Relaxed structures from a DFT study of Zr on Rh's site at the 1/2⟨110⟩ 60° dislocation in Rh (Fm-3m)

They can include metastable forms and reference structures, such as a clean host or a free molecule. Learned potentials proposed many of the starting structures, and made any amorphous part.

The defect in the dipole's cell (Rh629Zr), relaxed in PBEsol with the first 426 atoms held:
630
Lattice="40.6923 0 -0.6684 1.2043 26.2167 0.6924 0 0 8.0214" pbc="T T T"
Rh 19.523 1.009 -0.283
Rh 24.29 0.858 -0.246
Rh 25.884 3.016 -0.175
Rh 21.156 3.115 -0.21
Rh 22.783 5.244 -0.15
Rh 38.204 7.618 -0.202
Rh 30.61 3.037 -0.112
Rh 35.337 3.162 -0.056
Rh 27.461 5.187 -0.125
Rh 32.133 5.243 -0.098
Rh 36.815 5.379 -0.078
Rh 24.398 7.395 -0.107
Rh 29.011 7.377 -0.102
Rh 19.806 7.525 -0.113
Rh 33.62 7.463 -0.122
Rh 25.966 9.565 -0.075
Rh 21.406 9.667 -0.066
Rh 40.088 3.338 0.003
Rh 22.964 11.813 -0.026
Rh 24.514 13.964 0.006
Rh 23.121 18.385 0.141
Rh 2.021 7.829 0.24
Rh 22.22 22.829 0.285
Rh 23.88 24.935 0.37
Rh 0.868 5.543 0.703
Rh 2.701 1.299 0.774
Rh 7.524 1.367 0.937
Rh 4.237 3.482 0.891
Rh 17.13 1.117 1.041
Rh 12.33 1.321 1.006
Rh 9.119 3.534 1.036
Rh 40.47 7.722 1.049
Rh 21.91 0.917 1.071
Rh 23.523 3.05 1.142
Rh 18.78 3.206 1.115
Rh 13.991 3.427 1.091
Rh 5.761 5.64 1.101
Rh 28.246 3.013 1.191
Rh 25.124 5.201 1.198
Rh 29.797 5.202 1.227
Rh 20.435 5.313 1.179
Rh 34.471 5.305 1.249
Rh 15.682 5.508 1.171
Rh 10.679 5.668 1.161
Rh 22.096 7.448 1.227
Rh 26.704 7.371 1.234
Rh 31.317 7.41 1.23
Rh 35.918 7.533 1.186
Rh 17.535 7.624 1.223
Rh 13.092 7.872 1.235
Rh 32.972 3.09 1.255
Rh 37.709 3.246 1.306
Rh 39.172 5.462 1.281
Rh 8.712 7.89 1.279
Rh 23.683 9.601 1.267
Rh 28.251 9.561 1.252
Rh 19.139 9.757 1.275
Rh 14.644 9.988 1.295
Rh 10.167 10.113 1.344
Rh 25.233 11.763 1.299
Rh 20.701 11.896 1.32
Rh 16.198 12.118 1.341
Rh 4.257 7.856 1.431
Rh 5.706 10.07 1.444
Rh 7.198 12.293 1.428
Rh 11.697 12.292 1.371
Rh 22.263 14.033 1.359
Rh 17.765 14.255 1.383
Rh 13.247 14.443 1.402
Rh 8.709 14.504 1.432
Rh 19.325 16.389 1.43
Rh 14.805 16.59 1.442
Rh 2.382 25.305 1.436
Rh 2.685 12.212 1.54
Rh 4.172 14.444 1.496
Rh 5.676 16.668 1.478
Rh 10.244 16.691 1.451
Rh 20.916 18.511 1.486
Rh 16.405 18.732 1.489
Rh 7.199 18.879 1.478
Rh 11.812 18.861 1.483
Rh 22.987 20.644 1.546
Rh 18.137 20.854 1.539
Rh 4.077 21.012 1.474
Rh 13.427 21.012 1.526
Rh 8.749 21.069 1.501
Rh 5.6 23.218 1.488
Rh 7.151 25.407 1.544
Rh 1.209 9.975 1.613
Rh 19.818 22.943 1.608
Rh 15.054 23.141 1.586
Rh 10.326 23.24 1.551
Rh 11.919 25.398 1.622
Rh 21.478 25.03 1.687
Rh 16.687 25.248 1.658
Rh 0.304 1.219 2.051
Rh 1.797 3.434 2.077
Rh 5.11 1.342 2.204
Rh 9.931 1.367 2.315
Rh 6.673 3.512 2.323
Rh 3.327 5.594 2.303
Rh 24.29 0.858 2.428
Rh 19.523 1.009 2.391
Rh 14.732 1.227 2.363
Rh 16.392 3.313 2.441
Rh 11.568 3.517 2.406
Rh 25.884 3.016 2.499
Rh 21.156 3.115 2.464
Rh 22.783 5.244 2.524
Rh 27.461 5.187 2.549
Rh 18.073 5.403 2.511
Rh 13.223 5.612 2.504
Rh 8.193 5.663 2.482
Rh 38.204 7.618 2.472
Rh 30.61 3.037 2.562
Rh 35.337 3.162 2.617
Rh 32.133 5.243 2.576
Rh 36.815 5.379 2.596
Rh 24.398 7.395 2.567
Rh 29.011 7.377 2.572
Rh 19.806 7.525 2.561
Rh 33.62 7.463 2.552
Rh 15.296 7.746 2.563
Rh 10.905 7.923 2.589
Rh 25.966 9.565 2.599
Rh 21.406 9.667 2.608
Rh 16.886 9.868 2.619
Rh 22.964 11.813 2.648
Rh 40.088 3.338 2.677
Rh 6.492 7.859 2.666
Rh 7.936 10.096 2.723
Rh 12.404 10.082 2.652
Rh 18.446 12.002 2.666
Rh 13.949 12.223 2.691
Rh 9.446 12.31 2.731
Rh 24.514 13.964 2.68
Rh 20.013 14.139 2.709
Rh 15.511 14.36 2.73
Rh 4.946 12.263 2.812
Rh 6.442 14.485 2.795
Rh 10.978 14.492 2.751
Rh 21.568 16.268 2.755
Rh 17.072 16.499 2.775
Rh 7.96 16.694 2.798
Rh 12.528 16.655 2.783
Rh 23.121 18.385 2.815
Rh 18.676 18.633 2.826
Rh 4.893 18.845 2.82
Rh 14.114 18.809 2.823
Rh 9.506 18.885 2.816
Rh 6.413 21.054 2.822
Rh 3.238 23.165 2.794
Rh 4.764 25.371 2.82
Rh 2.021 7.829 2.913
Rh 3.464 10.04 2.855
Rh 20.527 20.749 2.879
Rh 15.775 20.943 2.871
Rh 11.086 21.055 2.852
Rh 17.43 23.051 2.935
Rh 7.963 23.243 2.859
Rh 12.687 23.206 2.908
Rh 9.538 25.418 2.928
Rh 22.22 22.829 2.959
Rh 23.88 24.935 3.044
Rh 19.08 25.14 3.009
Rh 14.3 25.339 2.979
Rh 2.701 1.299 3.447
Rh 0.868 5.543 3.376
Rh 7.524 1.367 3.611
Rh 4.237 3.482 3.565
Rh 21.91 0.917 3.744
Rh 17.13 1.117 3.714
Rh 12.33 1.321 3.679
Rh 9.119 3.534 3.71
Rh 40.47 7.722 3.722
Rh 23.523 3.05 3.816
Rh 18.78 3.206 3.788
Rh 13.991 3.427 3.765
Rh 15.682 5.508 3.845
Rh 5.761 5.64 3.775
Rh 10.679 5.668 3.835
Rh 28.247 3.013 3.864
Rh 32.972 3.09 3.929
Rh 25.124 5.201 3.871
Rh 29.797 5.202 3.901
Rh 20.435 5.313 3.852
Rh 34.471 5.305 3.923
Rh 22.096 7.448 3.901
Rh 26.704 7.371 3.908
Rh 31.317 7.41 3.904
Rh 35.918 7.533 3.86
Rh 17.535 7.624 3.897
Rh 13.092 7.872 3.909
Rh 23.683 9.601 3.941
Rh 28.251 9.561 3.926
Rh 19.139 9.757 3.949
Rh 37.709 3.246 3.98
Rh 39.172 5.462 3.955
Rh 8.712 7.89 3.953
Rh 14.644 9.988 3.969
Rh 10.167 10.113 4.018
Rh 25.233 11.763 3.972
Rh 20.7 11.896 3.994
Rh 16.198 12.118 4.015
Rh 11.697 12.292 4.044
Rh 22.263 14.033 4.033
Rh 4.257 7.856 4.105
Rh 5.706 10.07 4.117
Rh 7.198 12.293 4.102
Rh 17.765 14.255 4.057
Rh 13.247 14.443 4.076
Rh 8.709 14.504 4.106
Rh 19.325 16.389 4.104
Rh 14.805 16.59 4.116
Rh 10.244 16.691 4.125
Rh 4.077 21.012 4.148
Rh 2.382 25.305 4.11
Rh 2.685 12.212 4.213
Rh 4.172 14.444 4.17
Rh 5.676 16.668 4.152
Rh 20.916 18.511 4.16
Rh 16.405 18.732 4.162
Rh 7.199 18.879 4.152
Rh 11.812 18.861 4.156
Rh 22.987 20.644 4.22
Rh 18.137 20.854 4.213
Rh 13.427 21.012 4.2
Rh 8.749 21.069 4.175
Rh 5.6 23.218 4.161
Rh 10.326 23.24 4.225
Rh 7.151 25.407 4.217
Rh 1.209 9.975 4.286
Rh 19.818 22.943 4.282
Rh 15.054 23.141 4.26
Rh 16.687 25.248 4.332
Rh 11.919 25.398 4.295
Rh 21.478 25.03 4.36
Rh 0.304 1.219 4.725
Rh 1.797 3.434 4.751
Rh 5.11 1.342 4.877
Rh 14.732 1.227 5.036
Rh 9.931 1.367 4.989
Rh 6.672 3.512 4.996
Rh 3.327 5.594 4.977
Rh 24.29 0.858 5.102
Rh 19.523 1.009 5.065
Rh 21.156 3.115 5.138
Rh 16.392 3.313 5.115
Rh 11.568 3.517 5.079
Rh 38.204 7.618 5.146
Rh 25.884 3.016 5.173
Rh 30.61 3.037 5.236
Rh 22.783 5.244 5.198
Rh 27.461 5.187 5.223
Rh 32.133 5.243 5.25
Rh 18.073 5.403 5.184
Rh 13.223 5.612 5.177
Rh 8.193 5.663 5.156
Rh 24.398 7.395 5.241
Rh 29.011 7.377 5.246
Rh 19.806 7.525 5.234
Rh 33.62 7.463 5.226
Rh 15.296 7.746 5.237
Rh 35.337 3.162 5.291
Rh 40.088 3.338 5.35
Rh 36.815 5.379 5.27
Rh 6.492 7.859 5.34
Rh 10.905 7.923 5.263
Rh 25.966 9.565 5.272
Rh 21.406 9.667 5.282
Rh 16.886 9.868 5.293
Rh 12.404 10.082 5.325
Rh 22.964 11.813 5.321
Rh 18.446 12.002 5.34
Rh 7.936 10.096 5.397
Rh 13.949 12.223 5.365
Rh 9.446 12.31 5.404
Rh 24.514 13.964 5.353
Rh 20.013 14.139 5.382
Rh 15.511 14.36 5.403
Rh 10.978 14.492 5.425
Rh 21.568 16.268 5.429
Rh 17.072 16.499 5.448
Rh 3.464 10.04 5.529
Rh 4.946 12.263 5.486
Rh 6.442 14.485 5.469
Rh 7.96 16.694 5.472
Rh 12.528 16.655 5.456
Rh 23.121 18.385 5.488
Rh 18.676 18.633 5.5
Rh 4.893 18.845 5.494
Rh 14.114 18.809 5.497
Rh 9.506 18.885 5.49
Rh 15.775 20.943 5.544
Rh 6.413 21.054 5.496
Rh 11.086 21.055 5.526
Rh 3.238 23.165 5.468
Rh 7.963 23.243 5.533
Rh 4.764 25.371 5.494
Rh 2.021 7.829 5.587
Rh 20.527 20.749 5.552
Rh 22.22 22.829 5.633
Rh 17.43 23.051 5.608
Rh 12.687 23.206 5.582
Rh 9.538 25.418 5.602
Rh 23.88 24.935 5.718
Rh 19.08 25.14 5.682
Rh 14.3 25.339 5.653
Rh 0.868 5.543 6.05
Rh 2.701 1.299 6.121
Rh 4.237 3.482 6.239
Rh 7.524 1.367 6.284
Rh 21.91 0.917 6.418
Rh 17.13 1.117 6.388
Rh 12.33 1.321 6.353
Rh 13.991 3.427 6.438
Rh 9.119 3.534 6.383
Rh 5.761 5.64 6.449
Rh 40.47 7.722 6.396
Rh 23.523 3.05 6.489
Rh 28.247 3.013 6.538
Rh 18.78 3.206 6.462
Rh 25.124 5.201 6.545
Rh 20.435 5.313 6.526
Rh 15.682 5.508 6.518
Rh 10.679 5.668 6.509
Rh 35.918 7.533 6.533
Rh 32.972 3.09 6.603
Rh 29.797 5.202 6.575
Rh 34.471 5.305 6.596
Rh 39.172 5.462 6.629
Rh 22.096 7.448 6.574
Rh 26.704 7.371 6.581
Rh 31.317 7.41 6.577
Rh 17.535 7.624 6.571
Rh 8.712 7.89 6.627
Rh 13.092 7.872 6.583
Rh 23.683 9.601 6.614
Rh 28.251 9.561 6.599
Rh 19.139 9.757 6.622
Rh 14.644 9.988 6.643
Rh 25.233 11.763 6.646
Rh 37.709 3.246 6.654
Rh 10.167 10.113 6.691
Rh 20.701 11.896 6.667
Rh 16.198 12.118 6.689
Rh 11.697 12.292 6.718
Rh 22.263 14.033 6.706
Rh 17.765 14.255 6.731
Rh 4.257 7.856 6.778
Rh 5.706 10.071 6.791
Rh 7.198 12.293 6.775
Rh 4.172 14.444 6.843
Rh 13.247 14.443 6.75
Rh 8.709 14.504 6.78
Rh 19.325 16.389 6.778
Rh 14.805 16.59 6.79
Rh 5.676 16.668 6.826
Rh 10.244 16.691 6.799
Rh 20.916 18.511 6.834
Rh 16.405 18.732 6.836
Rh 7.199 18.879 6.826
Rh 11.812 18.861 6.83
Rh 4.077 21.012 6.821
Rh 8.749 21.069 6.848
Rh 5.6 23.218 6.835
Rh 2.382 25.305 6.784
Rh 2.685 12.212 6.887
Rh 22.987 20.644 6.893
Rh 18.137 20.854 6.886
Rh 13.427 21.012 6.874
Rh 15.054 23.141 6.934
Rh 10.326 23.24 6.898
Rh 7.151 25.407 6.891
Rh 1.209 9.975 6.96
Rh 19.818 22.943 6.956
Rh 21.478 25.03 7.035
Rh 16.687 25.248 7.006
Rh 11.919 25.398 6.969
Rh 0.304 1.219 7.398
Rh 1.797 3.434 7.424
Rh 5.11 1.342 7.551
Rh 14.732 1.227 7.71
Rh 9.931 1.367 7.662
Rh 6.672 3.512 7.67
Rh 3.327 5.594 7.651
Rh 16.392 3.313 7.788
Rh 11.568 3.517 7.753
Rh 8.193 5.663 7.829
Rh 18.073 5.403 7.858
Rh 13.223 5.612 7.851
Rh 15.296 7.746 7.911
Rh 10.905 7.924 7.936
Rh 6.492 7.859 8.014
Rh 16.886 9.868 7.967
Rh 12.404 10.082 7.999
Rh 18.446 12.002 8.014
Rh 13.949 12.223 8.038
Rh 7.936 10.096 8.07
Rh 9.446 12.31 8.078
Rh 20.013 14.139 8.057
Rh 15.511 14.36 8.078
Rh 6.442 14.485 8.143
Rh 10.978 14.492 8.1
Rh 21.568 16.268 8.102
Rh 17.072 16.499 8.123
Rh 7.96 16.694 8.146
Rh 12.528 16.655 8.131
Rh 3.238 23.165 8.142
Rh 3.464 10.04 8.202
Rh 4.946 12.263 8.16
Rh 18.676 18.633 8.174
Rh 4.893 18.845 8.168
Rh 14.114 18.809 8.171
Rh 9.506 18.885 8.164
Rh 20.527 20.749 8.227
Rh 15.775 20.943 8.219
Rh 6.413 21.054 8.171
Rh 11.086 21.055 8.2
Rh 7.963 23.243 8.207
Rh 4.764 25.371 8.168
Rh 17.43 23.051 8.283
Rh 12.687 23.206 8.256
Rh 14.3 25.339 8.327
Rh 9.538 25.418 8.276
Rh 19.08 25.14 8.357
Rh 39.641 9.874 -0.298
Rh 29.054 0.854 -0.176
Rh 35.098 9.697 -0.168
Rh 36.583 11.937 -0.226
Rh 33.528 14.043 -0.151
Rh 33.827 0.95 -0.068
Rh 30.534 9.586 -0.1
Rh 27.501 11.749 -0.054
Rh 32.039 11.808 -0.115
Rh 30.503 16.18 -0.051
Rh 38.599 1.124 0.004
Rh 29.012 13.96 -0.046
Rh 26.043 16.14 0.038
Rh 27.493 18.366 0.111
Rh 25.526 20.587 0.217
Rh 30.431 20.622 0.274
Rh 27.085 22.724 0.34
Rh 31.945 22.804 0.448
Rh 28.679 24.894 0.435
Rh 35.36 20.797 0.565
Rh 33.5 24.963 0.58
Rh 36.849 22.949 0.696
Rh 38.304 25.133 0.694
Rh 40.091 20.876 0.777
Rh 41.567 23.093 0.76
Rh 40.328 14.302 0.946
Rh 38.722 18.634 0.914
Rh 38.848 12.038 1.034
Rh 37.267 16.37 1.015
Rh 26.669 0.841 1.119
Rh 37.374 9.775 1.112
Rh 35.797 14.108 1.103
Rh 31.443 0.889 1.219
Rh 32.817 9.633 1.209
Rh 34.31 11.871 1.174
Rh 31.258 13.973 1.248
Rh 32.746 16.212 1.22
Zr 34.209 18.546 1.179
Rh 36.211 1.033 1.307
Rh 29.77 11.772 1.259
Rh 26.765 13.944 1.323
Rh 28.275 16.16 1.336
Rh 23.807 16.173 1.401
Rh 29.715 18.399 1.403
Rh 25.305 18.33 1.467
Rh 2.596 18.791 1.498
Rh 1.118 16.553 1.55
Rh 28.006 20.594 1.574
Rh 24.639 22.739 1.645
Rh 32.77 20.719 1.718
Rh 29.526 22.753 1.725
Rh 26.276 24.89 1.734
Rh 31.09 24.925 1.831
Rh 34.394 22.827 1.932
Rh 35.899 25.037 1.987
Rh 37.722 20.791 2.073
Rh 39.198 23.006 2.07
Rh 40.691 25.222 2.067
Rh 41 18.721 2.196
Rh 41.113 12.134 2.289
Rh 39.537 16.47 2.277
Rh 36.495 18.494 2.349
Rh 39.641 9.874 2.375
Rh 36.582 11.936 2.443
Rh 38.06 14.204 2.359
Rh 29.055 0.853 2.499
Rh 35.098 9.695 2.505
Rh 33.529 14.042 2.521
Rh 35.016 16.246 2.459
Rh 33.827 0.95 2.606
Rh 30.534 9.585 2.574
Rh 27.502 11.751 2.62
Rh 32.039 11.806 2.561
Rh 29.014 13.965 2.63
Rh 30.506 16.188 2.62
Rh 38.598 1.122 2.678
Rh 26.044 16.14 2.712
Rh 31.925 18.426 2.694
Rh 3.396 16.62 2.844
Rh 27.493 18.364 2.78
Rh 1.741 20.951 2.797
Rh 1.904 14.383 2.885
Rh 25.525 20.587 2.892
Rh 30.414 20.625 2.959
Rh 27.084 22.724 3.014
Rh 28.678 24.894 3.11
Rh 31.954 22.805 3.157
Rh 35.309 20.698 3.269
Rh 33.504 24.964 3.256
Rh 40.09 20.878 3.449
Rh 36.803 22.907 3.361
Rh 41.565 23.093 3.434
Rh 38.297 25.126 3.368
Rh 40.329 14.301 3.618
Rh 38.741 18.63 3.602
Rh 38.849 12.036 3.707
Rh 37.273 16.361 3.7
Rh 26.669 0.841 3.793
Rh 37.374 9.778 3.788
Rh 34.308 11.86 3.847
Rh 35.801 14.079 3.791
Rh 31.442 0.891 3.892
Rh 32.817 9.631 3.884
Rh 29.769 11.77 3.933
Rh 31.269 13.993 3.92
Rh 32.754 16.22 3.88
Rh 34.199 18.396 3.856
Rh 36.209 1.031 3.98
Rh 26.765 13.944 3.997
Rh 28.273 16.158 4.01
Rh 23.807 16.173 4.074
Rh 25.305 18.33 4.142
Rh 29.69 18.406 4.096
Rh 1.119 16.553 4.223
Rh 2.596 18.791 4.174
Rh 27.995 20.597 4.249
Rh 24.638 22.74 4.318
Rh 32.861 20.649 4.379
Rh 29.523 22.751 4.401
Rh 26.275 24.89 4.408
Rh 31.09 24.921 4.507
Rh 34.392 22.815 4.6
Rh 37.72 20.784 4.747
Rh 39.19 23.005 4.74
Rh 35.9 25.03 4.661
Rh 40.689 25.221 4.74
Rh 40.996 18.721 4.872
Rh 39.642 9.874 5.049
Rh 41.113 12.134 4.963
Rh 38.068 14.202 5.033
Rh 39.543 16.462 4.952
Rh 36.451 18.513 5.025
Rh 36.582 11.942 5.12
Rh 35.013 16.261 5.131
Rh 29.053 0.855 5.171
Rh 30.534 9.586 5.247
Rh 35.098 9.693 5.18
Rh 32.038 11.81 5.234
Rh 33.529 14.04 5.197
Rh 33.827 0.95 5.279
Rh 27.502 11.75 5.293
Rh 29.016 13.963 5.302
Rh 30.509 16.19 5.293
Rh 31.953 18.409 5.327
Rh 38.598 1.123 5.351
Rh 26.042 16.14 5.386
Rh 3.396 16.619 5.518
Rh 27.494 18.364 5.459
Rh 1.744 20.952 5.471
Rh 1.904 14.382 5.559
Rh 25.515 20.588 5.566
Rh 30.429 20.618 5.626
Rh 27.081 22.723 5.688
Rh 31.959 22.777 5.811
Rh 28.678 24.894 5.784
Rh 33.5 24.962 5.924
Rh 35.307 20.705 5.95
Rh 36.808 22.91 6.037
Rh 38.297 25.127 6.04
Rh 40.092 20.88 6.124
Rh 41.567 23.093 6.107
Rh 38.737 18.633 6.247
Rh 40.329 14.3 6.295
Rh 38.849 12.035 6.383
Rh 35.803 14.086 6.444
Rh 37.274 16.364 6.362
Rh 26.67 0.841 6.467
Rh 37.374 9.777 6.458
Rh 34.308 11.864 6.523
Rh 34.206 18.407 6.506
Rh 31.444 0.888 6.566
Rh 32.817 9.632 6.557
Rh 29.769 11.77 6.606
Rh 31.267 13.994 6.596
Rh 32.754 16.224 6.57
Rh 36.211 1.033 6.654
Rh 26.764 13.943 6.67
Rh 23.806 16.173 6.748
Rh 28.272 16.154 6.684
Rh 29.695 18.399 6.742
Rh 25.304 18.329 6.813
Rh 2.595 18.791 6.844
Rh 1.12 16.552 6.899
Rh 28.001 20.596 6.922
Rh 24.639 22.739 6.993
Rh 32.876 20.653 7.078
Rh 29.527 22.75 7.071
Rh 26.275 24.891 7.082
Rh 31.087 24.927 7.174
Rh 34.381 22.839 7.271
Rh 35.899 25.034 7.333
Rh 37.74 20.795 7.423
Rh 39.202 23.013 7.412
Rh 40.694 25.224 7.413
Rh 41 18.72 7.547
Rh 41.113 12.134 7.637
Rh 39.537 16.47 7.624
Rh 38.062 14.204 7.707
Rh 36.485 18.528 7.674
Rh 35.014 16.271 7.802
Rh 31.93 18.396 7.995
Rh 1.741 20.951 8.145
Rh 1.904 14.382 8.233
Rh 3.396 16.62 8.192
